Relaxed crystal structures

Cs2MgBeCl6 (Fm-3m), relaxed in HSE06:
{"group": "Fm-3m", "cell": {"a": 9.89}, "sites": [["Cs", "8c", 0.25, 0.25, 0.25], ["Mg", "4a", 0, 0, 0], ["Be", "4b", 0.5, 0.5, 0.5], ["Cl", "24e", 0.261, 0, 0]]}
